Relaxed structures: GaN/In0.3125Ga0.6875N on In0.0625Ga0.9375N(0001)

Each layer is strained to the substrate's lattice, and an alloy is one quasirandom cell.

Bulk GaN, strained in its (0001) plane (GaN), relaxed in r2SCAN+rVV10:
{"group": "P6_3mc", "cell": {"a": 3.204, "c": 5.164}, "sites": [["Ga", "2b", "1/3", "2/3", 0.2483], ["N", "2b", "1/3", "2/3", 0.6267]]}

A superlattice of the two layers (39 Ga, 9 In and 48 N atoms), relaxed in r2SCAN:
96
Lattice="6.408 0 0 -3.204 5.5495 0 0 0 31.8307" pbc="T T T"
N 1.616 0.938 0.623
N 3.205 3.686 0.629
N 0.006 3.699 0.657
N 4.806 0.93 0.795
Ga 0.021 1.856 1.313
Ga 3.194 1.858 1.33
Ga -1.602 4.63 1.266
Ga 1.61 4.609 1.312
N -1.601 4.629 3.22
N 0.014 1.855 3.252
N 3.198 1.857 3.263
N 1.608 4.616 3.251
Ga 1.604 0.922 3.883
Ga 4.812 0.926 3.862
Ga 0 3.704 3.874
Ga 3.211 3.705 3.882
N 1.604 0.923 5.82
N 4.809 0.926 5.807
N 0 3.703 5.813
N 3.209 3.703 5.819
Ga 0.001 1.852 6.442
Ga 3.209 1.85 6.442
Ga -1.598 4.625 6.449
Ga 1.603 4.627 6.442
N 0.001 1.852 8.381
N 3.206 1.85 8.381
N -1.599 4.624 8.387
N 1.602 4.625 8.381
Ga 1.602 0.926 9.009
Ga 4.808 0.925 9.01
Ga 0.002 3.699 9.017
Ga 3.204 3.7 9.01
N 1.6 0.926 10.947
N 4.807 0.924 10.948
N 3.202 3.7 10.948
N 0.002 3.699 10.96
Ga -0.001 1.844 11.588
Ga 3.204 1.849 11.571
Ga -1.606 4.628 11.578
Ga 1.606 4.629 11.588
N -0.003 1.838 13.532
N 3.204 1.847 13.505
N -1.611 4.63 13.518
N 1.608 4.632 13.532
Ga -0.005 3.7 14.124
Ga 3.207 3.686 14.149
Ga 1.613 0.928 14.158
Ga 4.791 0.934 14.172
N -0.013 3.702 16.016
N 1.691 0.966 16.085
N 4.713 0.981 16.112
N 3.215 3.597 16.069
Ga 3.187 1.861 16.825
In 0.012 1.857 16.921
In -1.605 4.62 16.939
In 1.605 4.606 16.897
N 3.102 1.916 18.818
N 1.605 4.511 19.019
N 0.09 1.908 19.058
N -1.607 4.615 19.086
Ga 1.634 0.936 19.647
In 4.756 0.936 19.682
Ga 0.009 3.713 19.711
Ga 3.192 3.672 19.678
N 1.72 0.876 21.591
N 0.01 3.803 21.643
N 3.205 3.682 21.662
N 4.717 0.87 21.78
Ga -1.596 4.63 22.303
In 0.039 1.846 22.387
Ga 3.196 1.846 22.366
Ga 1.607 4.609 22.362
N 3.187 1.848 24.309
N -1.616 4.629 24.277
N 1.604 4.616 24.324
N -0.003 1.834 24.497
Ga 1.624 0.908 25.003
Ga 4.768 0.917 24.995
Ga -0.016 3.719 24.963
Ga 3.206 3.686 24.958
N 1.699 0.954 26.924
N 4.694 0.973 26.937
N 3.213 3.6 26.89
N -0.023 3.732 26.85
In 0.004 1.862 27.702
Ga 3.183 1.863 27.66
In 1.603 4.609 27.739
In -1.616 4.621 27.795
N 3.099 1.918 29.656
N 0.087 1.915 29.839
N 1.596 4.523 29.862
N -1.604 4.628 29.939
Ga 1.613 0.957 30.485
In 4.769 0.955 30.513
Ga 0.007 3.697 30.542
Ga 3.189 3.679 30.498

A superlattice of the two layers (41 Ga, 7 In and 48 N atoms), relaxed in r2SCAN:
96
Lattice="6.408 0 0 -3.204 5.5495 0 0 0 31.8307" pbc="T T T"
N 3.193 1.854 0.64
N -1.601 4.631 0.596
N 1.601 4.616 0.63
N 0.005 1.852 0.8
Ga 1.616 0.912 1.323
Ga 4.79 0.915 1.304
Ga -0.005 3.721 1.315
Ga 3.208 3.706 1.276
N 3.208 3.704 3.237
N 1.611 0.919 3.269
N 4.797 0.921 3.257
N -0.002 3.714 3.263
Ga -0.001 1.852 3.877
Ga 3.206 1.855 3.895
Ga -1.604 4.625 3.904
Ga 1.606 4.626 3.894
N 0.001 1.852 5.835
N 3.206 1.855 5.845
N 1.606 4.626 5.845
N -1.603 4.625 5.852
Ga 1.602 0.93 6.48
Ga 4.809 0.928 6.479
Ga 0.003 3.7 6.481
Ga 3.205 3.701 6.489
N 1.604 0.929 8.431
N 4.809 0.927 8.431
N 0.004 3.7 8.432
N 3.205 3.701 8.438
Ga 3.207 1.85 9.072
Ga 0.002 1.851 9.071
Ga -1.598 4.627 9.064
Ga 1.603 4.628 9.072
N 0.001 1.85 11.024
N 3.208 1.848 11.024
N -1.597 4.626 11.012
N 1.603 4.628 11.024
Ga 3.211 3.703 11.648
Ga 1.604 0.921 11.658
Ga 4.81 0.926 11.673
Ga -0.001 3.702 11.657
N 1.604 0.916 13.606
N 4.811 0.925 13.636
N -0.005 3.702 13.605
N 3.215 3.704 13.592
Ga 3.191 1.863 14.235
Ga 1.609 4.603 14.236
Ga 0.019 1.859 14.251
Ga -1.603 4.62 14.264
N 0.097 1.903 16.196
N 3.114 1.911 16.167
N 1.613 4.51 16.169
N -1.607 4.616 16.229
Ga 1.62 0.923 16.862
In 4.797 0.915 16.901
Ga 0.012 3.71 16.87
Ga 3.197 3.692 16.894
N 1.699 0.87 18.812
N 0.007 3.804 18.826
N 3.201 3.694 18.885
N 4.719 0.869 19.004
Ga -1.595 4.628 19.526
Ga 3.188 1.844 19.574
In 0.032 1.858 19.62
Ga 1.597 4.609 19.586
N 3.185 1.843 21.535
N -1.612 4.625 21.513
N 1.598 4.612 21.558
N -0.004 1.833 21.736
Ga 1.623 0.907 22.246
Ga 4.767 0.915 22.239
Ga -0.017 3.714 22.215
Ga 3.205 3.683 22.189
N 3.212 3.597 24.131
N -0.021 3.724 24.113
N 1.694 0.954 24.179
N 4.699 0.971 24.192
Ga 3.185 1.863 24.913
In 0.004 1.858 24.986
In 1.609 4.605 25
In -1.62 4.616 25.051
N 3.104 1.923 26.925
N 0.089 1.913 27.146
N 1.608 4.518 27.131
N -1.611 4.621 27.203
Ga 1.632 0.946 27.758
In 4.758 0.945 27.8
Ga 0.009 3.715 27.817
Ga 3.192 3.675 27.8
N 1.722 0.884 29.718
N 3.208 3.689 29.798
N 0.011 3.81 29.758
N 4.718 0.879 29.91
Ga -1.589 4.636 30.436
In 0.041 1.859 30.516
Ga 3.197 1.852 30.509
Ga 1.604 4.614 30.491
